Relaxed structures from a DFT study of interstitial As in GaAs (F-43m)

They can include metastable forms and reference structures, such as a clean host or a free molecule. Learned potentials proposed many of the starting structures, and made any amorphous part.

A periodic cell (As129Ga128, charge -1), relaxed in DD-r2SCAN (8.6% exact exchange):
257
Lattice="-11.3151 11.3151 11.3151 11.3151 -11.3151 11.3151 11.3151 11.3151 -11.3151" pbc="T T T"
Ga 11.313 11.311 -11.312
As 12.727 9.899 -9.894
Ga 11.313 8.481 -8.483
Ga 8.484 11.317 -8.482
As 9.898 9.899 -7.071
Ga 8.48 8.48 -5.666
Ga 14.145 8.481 -5.66
As 9.897 7.065 -4.258
As 15.564 7.062 -4.256
As 7.062 9.896 -4.258
As 7.062 15.566 -4.254
As 7.072 4.248 -4.224
As 4.242 7.077 -4.231
Ga 14.149 5.604 -2.884
Ga 11.311 8.476 -2.851
Ga 8.477 11.309 -2.853
Ga 5.622 14.148 -2.868
Ga 2.832 5.716 -2.762
Ga 8.489 5.664 -2.827
Ga 5.661 8.489 -2.824
Ga 2.83 11.316 -2.822
Ga 2.83 16.978 -2.828
Ga 5.742 2.844 -2.716
As 12.719 6.992 -1.503
As 7.016 12.72 -1.485
As 1.417 1.413 -1.405
As 18.363 1.414 -1.375
As 9.9 4.245 -1.409
As 15.564 4.234 -1.427
As 4.253 4.264 -1.382
As 1.41 7.11 -1.364
As 7.075 7.076 -1.408
As 4.248 9.904 -1.405
As 9.888 9.891 -1.447
As 1.413 12.73 -1.41
As 4.242 15.559 -1.419
As 7.127 1.405 -1.344
As 1.424 18.307 -1.325
Ga 14.16 8.358 -0.125
Ga 8.4 14.159 -0.112
Ga 5.666 -0.006 0.024
Ga 16.952 0 0.024
Ga 2.83 2.834 0.007
Ga 8.52 2.833 0.04
Ga 14.142 2.833 -0.004
Ga 16.978 5.646 -0.004
Ga -0.004 5.67 0.024
Ga 5.662 5.674 0.022
Ga 11.313 5.664 0
Ga 2.834 8.512 0.029
Ga 8.492 8.492 0.001
Ga -0.005 11.319 0.003
Ga 5.673 11.312 0.005
Ga 11.297 11.3 -0.026
Ga 2.834 14.141 0.001
Ga 2.831 19.791 0.023
Ga -0.007 16.919 0.056
As 12.742 9.737 1.221
As 9.799 12.781 1.266
As 7.08 -1.419 1.43
As 18.379 -1.414 1.429
As -1.412 1.413 1.421
As 4.244 1.418 1.422
As 9.924 1.413 1.436
As 15.544 1.42 1.426
As 1.417 4.25 1.424
As 12.731 4.249 1.411
As 18.385 4.241 1.422
As 7.081 4.251 1.426
As -1.422 7.083 1.427
As 4.253 7.091 1.433
As 9.909 7.089 1.424
As 15.569 7.057 1.395
As 1.41 9.917 1.429
As 7.104 9.917 1.43
As 4.253 12.729 1.412
As 1.419 15.522 1.449
As -1.421 18.377 1.428
As 4.245 18.38 1.429
Ga 5.663 -2.835 2.837
Ga 16.969 -2.83 2.834
Ga 2.829 0 2.831
Ga 8.494 0 2.837
Ga 14.134 0 2.83
Ga 0 2.833 2.832
Ga 5.661 2.834 2.831
Ga 11.326 2.837 2.837
Ga 16.964 2.835 2.836
Ga -2.838 5.665 2.836
Ga 2.833 5.668 2.833
Ga 8.493 5.671 2.83
Ga 14.143 5.67 2.822
Ga -0.008 8.499 2.838
Ga 5.682 8.499 2.835
Ga 11.34 8.522 2.828
Ga 2.838 11.319 2.83
Ga 8.554 11.348 2.827
Ga -0.009 14.122 2.845
Ga 5.672 14.143 2.821
Ga 2.833 16.961 2.839
As 12.729 -4.23 4.243
As 4.244 -1.416 4.242
As 9.908 -1.416 4.246
As 15.549 -1.416 4.241
As 1.414 1.415 4.243
As 7.075 1.417 4.243
As 12.729 1.415 4.243
As 18.382 1.417 4.244
As -1.417 4.248 4.242
As 4.245 4.248 4.245
As 9.907 4.252 4.243
As 15.55 4.252 4.243
As 1.414 7.082 4.243
As 12.729 7.078 4.243
As -1.43 9.91 4.245
As 4.257 9.91 4.242
As 1.414 12.714 4.243
As 7.087 12.727 4.234
As -1.427 15.548 4.243
As 4.255 15.548 4.243
As 1.414 18.38 4.243
As 7.085 7.08 4.253
As 9.969 9.957 4.302
Ga 16.963 0 5.649
Ga 14.131 2.837 5.65
Ga 2.835 8.499 5.649
Ga 8.521 8.505 5.642
Ga 2.837 14.122 5.642
Ga -0.006 16.961 5.647
Ga 16.963 -5.663 5.663
Ga 11.313 -5.637 5.657
Ga 8.489 -2.83 5.653
Ga 14.144 -2.826 5.667
Ga -0.001 0 5.656
Ga 5.658 0.002 5.654
Ga 11.323 0 5.657
Ga -2.833 2.834 5.656
Ga 2.827 2.833 5.654
Ga 8.494 2.835 5.651
Ga -0.006 5.668 5.653
Ga 5.665 5.665 5.651
Ga 11.315 5.67 5.665
Ga -2.855 8.499 5.652
Ga -0.01 11.319 5.656
Ga 5.678 11.315 5.661
Ga -2.845 14.143 5.666
Ga 11.289 11.253 5.995
As 1.408 15.522 7.038
As 9.897 -4.236 7.077
As 1.416 -1.416 7.065
As 7.079 -1.414 7.058
As 12.73 -1.414 7.08
As -1.417 1.418 7.065
As 4.24 1.413 7.065
As 9.914 1.42 7.061
As 15.534 1.412 7.05
As 1.41 4.25 7.063
As 7.072 4.241 7.064
As 12.727 4.249 7.075
As -1.425 7.091 7.053
As 4.249 7.083 7.06
As 9.889 7.057 7.091
As -4.276 9.917 7.056
As 1.417 9.917 7.057
As 7.08 9.893 7.077
As -1.425 12.729 7.075
As 4.254 12.725 7.069
As 12.7 -6.966 7.169
As -6.972 12.781 7.22
As 9.824 12.764 7.17
As 12.716 9.736 7.266
Ga 11.311 -8.469 8.521
Ga 8.49 -5.658 8.493
Ga 5.667 -2.833 8.467
Ga 11.316 -2.826 8.495
Ga 2.83 -0.004 8.483
Ga 8.505 0 8.463
Ga -0.002 2.834 8.48
Ga 5.658 2.829 8.47
Ga 11.316 2.833 8.491
Ga 8.48 5.646 8.491
Ga -2.835 5.674 8.465
Ga 2.832 5.67 8.462
Ga -5.664 8.492 8.485
Ga -0.006 8.512 8.457
Ga 5.661 8.489 8.486
Ga -8.47 11.3 8.513
Ga -2.846 11.312 8.482
Ga 2.833 11.319 8.483
Ga 8.443 11.305 8.54
Ga -0.006 14.141 8.486
Ga 5.67 14.137 8.484
Ga 11.297 8.358 8.612
As 9.896 -7.058 9.931
As 7.072 -4.244 9.897
As 4.252 -1.433 9.875
As 9.899 -1.411 9.9
As 1.41 1.414 9.891
As 7.094 1.414 9.861
As 9.894 4.234 9.914
As -1.426 4.264 9.869
As 4.247 4.257 9.871
As -4.247 7.076 9.894
As 1.418 7.11 9.851
As 7.071 7.071 9.904
As -7.061 9.891 9.934
As -1.42 9.904 9.892
As 4.244 9.904 9.901
As 9.89 9.882 9.927
As 1.414 12.731 9.897
Ga -0.005 5.716 11.248
Ga 8.484 -8.486 11.332
Ga 8.481 -2.826 11.316
Ga 5.699 -0.01 11.262
Ga 2.831 2.846 11.281
Ga 8.473 2.822 11.318
Ga -5.662 5.664 11.313
Ga 5.652 5.657 11.309
Ga -2.833 8.489 11.311
Ga 2.826 8.489 11.306
Ga 8.475 8.482 11.334
Ga -0.003 11.316 11.308
As 4.319 1.45 12.632
As 1.443 4.349 12.633
As 7.062 -1.422 12.725
As 9.888 1.41 12.733
As -4.245 4.248 12.711
As 7.057 4.242 12.733
As -1.415 7.077 12.718
As 4.246 7.079 12.725
As 1.412 9.901 12.722
Ga 2.854 -0.062 13.808
Ga -0.067 2.98 13.916
Ga 8.465 0 14.141
Ga -2.82 5.652 14.138
Ga 2.83 5.679 14.145
Ga 8.475 5.651 14.147
Ga -0.002 8.489 14.135
Ga 5.621 -2.81 14.16
Ga 5.647 2.825 14.159
As 0.809 0.911 14.547
As 7.057 -4.236 15.549
As 4.174 -1.358 15.5
As -1.391 4.244 15.545
As 7.056 1.412 15.568
As 4.219 4.244 15.572
As -4.235 7.065 15.554
As 7.063 7.065 15.563
As 2.018 0.911 16.569
Ga 5.649 -5.644 16.971
Ga 2.803 -2.794 16.973
Ga 5.589 0.033 16.975
Ga -2.819 2.825 16.958
Ga -5.647 5.651 16.97
Ga 2.895 2.98 17.201
As 4.233 -4.227 18.377
As -4.229 4.241 18.383

A periodic cell (As129Ga128, charge +1), relaxed in r2SCAN:
257
Lattice="-11.3357 11.3357 11.3357 11.3357 -11.3357 11.3357 11.3357 11.3357 -11.3357" pbc="T T T"
Ga 11.31 8.53 -8.507
Ga 8.502 11.344 -8.504
As 7.093 7.101 -7.082
As 12.705 7.126 -7.077
As 9.909 9.937 -7.08
As 7.085 12.744 -7.08
Ga 5.688 5.684 -5.659
Ga 11.316 5.677 -5.665
Ga 16.999 5.667 -5.665
Ga 8.503 8.514 -5.664
Ga 8.499 14.157 -5.662
As 7.094 4.265 -4.237
As 12.723 4.264 -4.237
As 4.25 7.085 -4.249
As 9.911 7.095 -4.243
As 7.078 9.922 -4.245
As 7.092 15.568 -4.235
Ga 5.688 2.843 -2.817
Ga 11.316 2.837 -2.824
Ga 16.999 2.836 -2.835
Ga 8.5 5.684 -2.817
Ga 14.172 5.664 -2.837
Ga 5.659 8.506 -2.834
Ga 11.35 8.492 -2.84
Ga 8.499 11.334 -2.835
Ga 5.656 14.166 -2.828
As 4.172 9.904 -1.467
As 7.093 1.419 -1.401
As 12.705 1.424 -1.375
As 15.585 4.249 -1.416
As 4.25 4.252 -1.416
As 9.911 4.258 -1.407
As 7.079 7.106 -1.395
As 12.767 7.085 -1.416
As 9.935 9.922 -1.424
As 7.065 12.728 -1.405
As 4.238 15.581 -1.414
As 1.417 18.415 -1.413
Ga 5.529 11.355 -0.078
Ga 5.691 0.001 0.028
Ga 11.31 -0.005 0.029
Ga 2.832 2.834 0.001
Ga 8.503 2.838 0.013
Ga 14.168 2.831 0.002
Ga 19.841 2.823 -0.01
Ga 5.659 5.667 0.005
Ga 11.35 5.661 -0.009
Ga 2.789 8.493 -0.008
Ga 8.543 8.506 0.005
Ga 8.472 14.132 0.033
Ga 2.773 14.187 -0.027
Ga 5.658 16.992 0.004
As 6.847 9.8 1.298
As 1.416 -1.414 1.414
As 7.093 -1.425 1.435
As 12.752 -1.421 1.42
As 18.429 -1.399 1.409
As 4.249 1.418 1.419
As 9.909 1.422 1.436
As 15.586 1.413 1.414
As 21.254 1.409 1.41
As 1.39 4.229 1.411
As 18.428 4.235 1.411
As 7.078 4.256 1.421
As 12.762 4.253 1.421
As 4.172 7.034 1.403
As 9.934 7.077 1.42
As 1.382 9.911 1.41
As 4.164 12.762 1.396
As 1.384 15.601 1.414
As 7.062 15.567 1.446
As 4.241 18.416 1.419
Ga 17.027 -2.806 2.836
Ga 2.833 -0.001 2.833
Ga 8.502 -0.002 2.843
Ga 14.169 -0.001 2.833
Ga -0.012 2.817 2.836
Ga 5.66 2.836 2.836
Ga 11.341 2.837 2.834
Ga 17.016 2.816 2.829
Ga 2.783 5.632 2.842
Ga 14.222 5.631 2.83
Ga -2.834 5.652 2.832
Ga 8.499 5.667 2.833
Ga 11.487 8.401 2.761
Ga -0.025 8.489 2.833
Ga -2.835 11.335 2.834
Ga 2.773 11.335 2.834
Ga -0.023 14.176 2.83
Ga 5.45 14.3 2.796
Ga -2.835 17.017 2.833
Ga 2.755 17.067 2.826
Ga 5.53 8.423 2.854
Ga 7.511 11.387 2.885
As 9.676 11.949 3.448
As 4.25 -1.42 4.247
As 9.918 -1.425 4.244
As 7.085 1.421 4.242
As 12.753 1.418 4.249
As 4.241 4.253 4.25
As 9.922 4.259 4.246
As 7.066 7.096 4.227
As 15.585 -1.416 4.252
As 1.417 1.415 4.253
As -1.426 4.234 4.254
As 15.616 4.225 4.257
As 12.829 7.037 4.26
As -4.241 7.071 4.255
As 1.379 7.064 4.254
As 10.243 9.765 4.345
As -1.429 9.91 4.255
As 4.164 9.897 4.261
As -4.243 12.756 4.255
As 1.383 12.758 4.256
As -1.428 15.595 4.252
As 4.131 15.681 4.273
As 6.617 12.937 4.436
Ga 8.472 8.534 5.631
Ga 8.501 14.109 5.608
Ga 2.833 -2.833 5.665
Ga 8.505 -2.844 5.658
Ga 14.168 -2.833 5.668
Ga 0.005 0 5.672
Ga 5.681 -0.005 5.651
Ga 11.323 0.001 5.652
Ga 16.995 0.001 5.67
Ga 2.833 2.831 5.67
Ga 8.499 2.839 5.655
Ga 14.168 2.835 5.665
Ga -0.021 5.649 5.678
Ga -5.649 5.65 5.675
Ga 5.656 5.673 5.665
Ga 11.341 5.673 5.658
Ga -2.834 8.487 5.679
Ga 2.773 8.475 5.685
Ga -5.646 11.335 5.679
Ga -0.023 11.332 5.675
Ga -2.835 14.178 5.676
Ga 2.783 14.18 5.679
Ga 5.45 11.297 5.799
As 4.25 -4.251 7.084
As 9.914 -4.27 7.069
As 1.427 -1.414 7.087
As 7.092 -1.423 7.069
As 12.726 -1.423 7.063
As -1.414 1.412 7.093
As 4.28 1.423 7.06
As 9.91 1.42 7.068
As 15.577 1.415 7.087
As 1.414 4.246 7.09
As 7.092 4.267 7.067
As 12.749 4.256 7.081
As -7.057 7.066 7.096
As -1.427 7.064 7.104
As 4.238 7.087 7.08
As 9.923 7.123 7.051
As -4.241 9.911 7.097
As 1.384 9.916 7.1
As 7.062 9.947 7.065
As 9.936 12.717 7.058
As -7.048 12.756 7.104
As -1.428 12.754 7.093
As 7.09 15.558 7.057
As 4.131 12.774 7.18
Ga 8.494 -5.688 8.482
Ga 14.166 -5.67 8.5
Ga 5.685 -2.842 8.488
Ga 11.32 -2.845 8.487
Ga 2.886 -0.005 8.466
Ga 8.501 -0.002 8.487
Ga 14.118 0.008 8.466
Ga 0.005 2.824 8.507
Ga 5.687 2.841 8.485
Ga 11.314 2.844 8.483
Ga -2.833 5.642 8.529
Ga 2.832 5.665 8.502
Ga 8.502 5.694 8.477
Ga 14.168 5.668 8.5
Ga -5.652 8.492 8.515
Ga -0.02 8.495 8.512
Ga 5.658 8.505 8.491
Ga 11.346 8.502 8.511
Ga -2.835 11.334 8.516
Ga 8.504 11.339 8.496
Ga -8.427 11.347 8.561
Ga 2.755 11.327 8.565
As 9.914 -7.101 9.9
As 7.092 -4.265 9.905
As 12.73 -4.264 9.906
As 4.284 -1.419 9.902
As 9.909 -1.425 9.905
As 1.493 1.425 9.871
As 7.094 1.421 9.905
As 12.715 1.42 9.898
As 4.279 4.262 9.9
As 9.908 4.27 9.898
As -4.248 7.068 9.936
As 1.417 7.089 9.914
As 7.088 7.102 9.902
As -1.426 9.913 9.934
As 4.242 9.921 9.915
As 9.921 9.922 9.91
As 7.081 12.749 9.909
As -9.911 12.752 9.913
As -1.413 4.217 9.958
As -7.041 9.91 9.956
Ga 0.151 -0.073 11.235
Ga 5.685 -5.682 11.328
Ga 11.32 -5.683 11.325
Ga 2.894 -2.857 11.313
Ga 8.5 -2.845 11.325
Ga 5.69 -0.001 11.326
Ga 11.311 -0.001 11.324
Ga 2.885 2.842 11.321
Ga 8.501 2.845 11.321
Ga 0.011 5.677 11.337
Ga 5.684 5.68 11.326
Ga 11.316 5.678 11.329
Ga -8.5 8.503 11.337
Ga -2.836 8.494 11.347
Ga 2.836 8.502 11.338
Ga 8.499 8.513 11.328
Ga -11.33 11.337 11.329
Ga 5.663 11.336 11.329
As -1.092 1.511 12.599
As 9.909 -4.265 12.745
As 1.508 -1.433 12.737
As 7.094 -1.423 12.748
As 4.284 1.423 12.745
As 9.907 1.421 12.745
As 1.54 4.347 12.716
As 7.094 4.262 12.745
As 4.294 7.122 12.745
As 9.91 7.099 12.747
As 4.284 -4.269 12.751
As -1.415 7.076 12.756
Ga 0.19 2.956 14.149
Ga 5.69 -2.844 14.169
Ga 2.892 0.008 14.178
Ga 5.69 2.844 14.169
Ga -2.832 5.662 14.173
Ga 2.909 5.727 14.181
Ga -5.673 8.494 14.171
Ga 0.006 8.495 14.171
As 4.284 -1.425 15.593
As 1.498 1.433 15.603
As -1.4 4.224 15.551
As 4.288 4.27 15.59
As -4.254 7.074 15.584
As 1.424 7.079 15.587
Ga 2.885 -2.849 17.013
Ga 2.896 2.85 17.02
Ga 0.002 5.65 16.994
Ga 0.19 -0.021 17.126
As 1.428 4.242 18.412
As 1.54 -1.454 18.517
Ga 0.002 2.824 19.82

A periodic cell (As129Ga128, net moment 1 μB), relaxed in r2SCAN:
257
Lattice="-11.3357 11.3357 11.3357 11.3357 -11.3357 11.3357 11.3357 11.3357 -11.3357" pbc="T T T"
Ga 11.335 8.501 -8.501
As 12.752 7.086 -7.085
As 9.896 9.896 -7.087
Ga 5.666 5.665 -5.666
Ga 8.488 8.488 -5.669
Ga 14.163 8.501 -5.662
Ga 11.292 11.299 -5.656
Ga 8.487 14.164 -5.662
As 4.25 7.085 -4.251
As 9.912 7.077 -4.254
As 7.083 9.918 -4.257
As 7.083 4.25 -4.249
As 12.734 9.9 -4.238
As 9.902 12.746 -4.244
Ga 5.67 2.835 -2.828
Ga 8.502 5.664 -2.837
Ga 14.171 5.667 -2.836
Ga 5.669 8.505 -2.842
Ga 11.322 8.486 -2.829
Ga 8.491 11.33 -2.827
Ga 5.665 14.174 -2.833
Ga 2.835 17.007 -2.831
As 4.26 9.982 -1.48
As 1.418 1.423 -1.411
As 7.094 1.418 -1.418
As 15.585 4.249 -1.42
As 4.25 4.262 -1.418
As 9.954 4.254 -1.45
As 7.088 7.088 -1.423
As 12.754 7.08 -1.414
As 9.915 9.916 -1.414
As 1.419 12.758 -1.42
As 7.083 12.759 -1.416
As 4.25 15.59 -1.414
As 1.426 18.427 -1.408
Ga 2.799 8.613 -0.111
Ga 0.002 0.003 0.002
Ga 5.674 0.011 0.011
Ga 8.561 2.829 -0.046
Ga 14.17 2.831 -0.004
Ga 19.829 2.834 -0.005
Ga 2.831 2.855 -0.002
Ga 5.653 5.694 -0.003
Ga 11.342 5.665 -0.002
Ga 17 5.664 -0.002
Ga 8.502 8.501 0.001
Ga 14.167 8.465 0.037
Ga 5.669 11.344 -0.002
Ga 11.322 11.331 0.016
Ga 2.835 14.171 0.001
Ga 8.488 14.171 0.015
Ga 0.024 17.008 0.022
As 7.154 4.248 1.349
As 4.194 7.224 1.278
As 1.418 -1.411 1.422
As 7.094 -1.417 1.417
As 18.416 -1.419 1.416
As 4.234 1.429 1.428
As 9.939 1.405 1.404
As 15.586 1.413 1.412
As 21.241 1.412 1.411
As 1.342 4.246 1.371
As 12.755 4.248 1.416
As 18.416 4.249 1.414
As 9.928 7.088 1.414
As 15.59 7.064 1.438
As 1.397 9.94 1.403
As 7.088 9.925 1.414
As 4.25 12.753 1.417
As 9.912 12.756 1.425
As 1.43 15.586 1.431
As 7.076 15.589 1.425
As -1.416 18.422 1.418
Ga 2.622 5.855 2.647
Ga 5.67 -2.827 2.834
Ga 8.564 -0.048 2.827
Ga 14.17 -0.003 2.83
Ga 19.83 -0.004 2.834
Ga -0.037 2.837 2.836
Ga 5.794 2.756 2.762
Ga 11.338 2.83 2.829
Ga 17 2.832 2.831
Ga 8.517 5.671 2.831
Ga 14.167 5.659 2.844
Ga -0.045 8.541 2.821
Ga 5.653 8.505 2.808
Ga 11.342 8.504 2.837
Ga 2.827 11.338 2.827
Ga 8.502 11.339 2.838
Ga 0 14.171 2.837
Ga 5.666 14.168 2.837
Ga -2.834 17.003 2.832
Ga 2.841 17.007 2.841
Ga 2.831 -0.002 2.854
As 4.729 5.099 3.403
As 7.083 -4.248 4.248
As 15.586 -1.419 4.248
As 7.16 1.345 4.248
As 1.345 1.374 4.245
As 12.755 1.417 4.247
As 18.416 1.415 4.248
As 4.25 9.92 4.241
As 9.954 9.951 4.248
As 9.956 -1.451 4.253
As 4.251 -1.417 4.26
As -1.444 4.252 4.25
As 9.928 4.251 4.251
As 15.59 4.252 4.25
As -4.255 7.088 4.253
As 1.342 7.131 4.256
As 12.755 7.086 4.254
As 7.154 7.153 4.254
As -1.441 9.944 4.253
As 1.416 12.752 4.25
As 7.083 12.751 4.253
As -1.419 15.587 4.251
As 4.254 15.587 4.251
As 4.733 3.419 5.083
Ga 2.831 8.504 5.647
Ga 5.665 -5.665 5.664
Ga 8.502 -2.837 5.663
Ga 14.171 -2.835 5.666
Ga 5.655 -0.002 5.692
Ga 11.343 -0.001 5.664
Ga 17 -0.001 5.663
Ga 8.519 2.831 5.671
Ga 14.167 2.845 5.657
Ga -5.671 5.672 5.671
Ga -0.037 5.666 5.665
Ga 5.794 5.74 5.747
Ga 11.338 5.673 5.672
Ga -2.842 8.508 5.668
Ga 8.561 8.548 5.673
Ga -5.671 11.341 5.67
Ga -0.001 11.337 5.667
Ga 5.67 11.33 5.667
Ga -2.834 14.171 5.669
Ga 2.84 14.167 5.66
Ga 0 17.003 5.665
Ga 2.63 2.654 5.848
As 12.752 -7.084 7.085
As 4.25 -4.25 7.084
As 9.912 -4.254 7.076
As 7.089 -1.423 7.088
As 12.755 -1.414 7.079
As 9.929 1.414 7.088
As 15.59 1.44 7.062
As -4.255 4.254 7.087
As 1.345 4.258 7.128
As 12.755 4.256 7.085
As -7.085 7.09 7.089
As -1.43 7.091 7.09
As 4.234 7.074 7.074
As 9.939 7.098 7.097
As -4.256 9.922 7.085
As 1.418 9.914 7.079
As 7.094 9.92 7.084
As 4.252 12.748 7.079
As -7.083 12.759 7.09
As -1.416 12.752 7.084
As 1.43 15.588 7.071
As 7.076 15.585 7.075
As 4.197 1.283 7.219
As 7.16 4.254 7.157
Ga 11.335 -8.501 8.501
Ga 8.487 -5.668 8.486
Ga 14.162 -5.661 8.5
Ga 5.668 -2.841 8.504
Ga 11.321 -2.828 8.484
Ga 8.502 0.001 8.501
Ga 14.167 0.039 8.463
Ga -0.043 2.822 8.539
Ga 5.655 2.81 8.505
Ga 11.343 2.838 8.503
Ga 2.831 5.648 8.504
Ga -2.842 5.669 8.506
Ga -5.669 8.508 8.507
Ga 0.002 8.5 8.499
Ga 5.674 8.492 8.491
Ga 11.351 8.511 8.51
Ga -8.496 11.344 8.509
Ga -2.834 11.333 8.5
Ga 2.839 11.329 8.494
Ga 8.502 11.338 8.505
Ga 0.022 14.166 8.48
Ga 5.664 14.168 8.497
Ga 2.802 -0.106 8.608
Ga 8.564 5.675 8.551
As 9.895 -7.087 9.894
As 7.082 -4.256 9.917
As 12.733 -4.236 9.897
As 9.915 -1.413 9.915
As 1.399 1.404 9.938
As 7.089 1.414 9.925
As 4.251 4.242 9.919
As -1.44 4.254 9.941
As -4.255 7.086 9.921
As 1.418 7.08 9.913
As 7.094 7.085 9.919
As -7.079 9.929 9.928
As -1.414 9.917 9.916
As 4.256 9.909 9.909
As 9.922 9.922 9.921
As 1.426 12.748 9.909
As 7.08 12.753 9.916
As 4.26 -1.477 9.979
As 9.956 4.249 9.953
Ga 11.29 -5.654 11.296
Ga 8.49 -2.826 11.328
Ga 5.668 -0.002 11.343
Ga 11.321 0.018 11.33
Ga 2.827 2.828 11.336
Ga 8.502 2.839 11.339
Ga -5.671 5.671 11.34
Ga -0.001 5.668 11.336
Ga 5.67 5.668 11.329
Ga -8.496 8.509 11.343
Ga -2.834 8.5 11.332
Ga 2.839 8.495 11.328
Ga 8.502 8.506 11.337
Ga 0.015 11.328 11.327
Ga 5.666 11.331 11.33
As 9.901 -4.242 12.744
As 4.252 7.08 12.747
As 1.426 9.91 12.747
As 1.419 -1.419 12.757
As 7.082 -1.415 12.758
As 4.25 1.418 12.752
As 9.912 1.427 12.756
As 1.416 4.251 12.751
As 7.083 4.254 12.75
As -7.083 7.09 12.758
As -1.416 7.084 12.752
Ga 8.487 -5.661 14.163
Ga 5.665 -2.832 14.174
Ga 2.835 0.002 14.17
Ga 8.487 0.016 14.17
Ga 0 2.837 14.17
Ga 5.665 2.838 14.167
Ga -2.834 5.67 14.17
Ga 2.841 5.661 14.167
Ga 0.024 8.48 14.165
Ga 5.665 8.498 14.167
As 4.25 -1.413 15.589
As 1.429 1.431 15.585
As 7.076 1.427 15.589
As -1.419 4.251 15.586
As 4.254 4.251 15.586
As 1.43 7.071 15.587
As 7.076 7.077 15.584
Ga 2.834 -2.83 17.006
Ga 0.022 0.022 17.007
Ga -2.834 2.833 17.003
Ga 2.84 2.842 17.006
Ga 0 5.665 17.002
As 1.426 -1.407 18.426
As -1.416 1.418 18.421
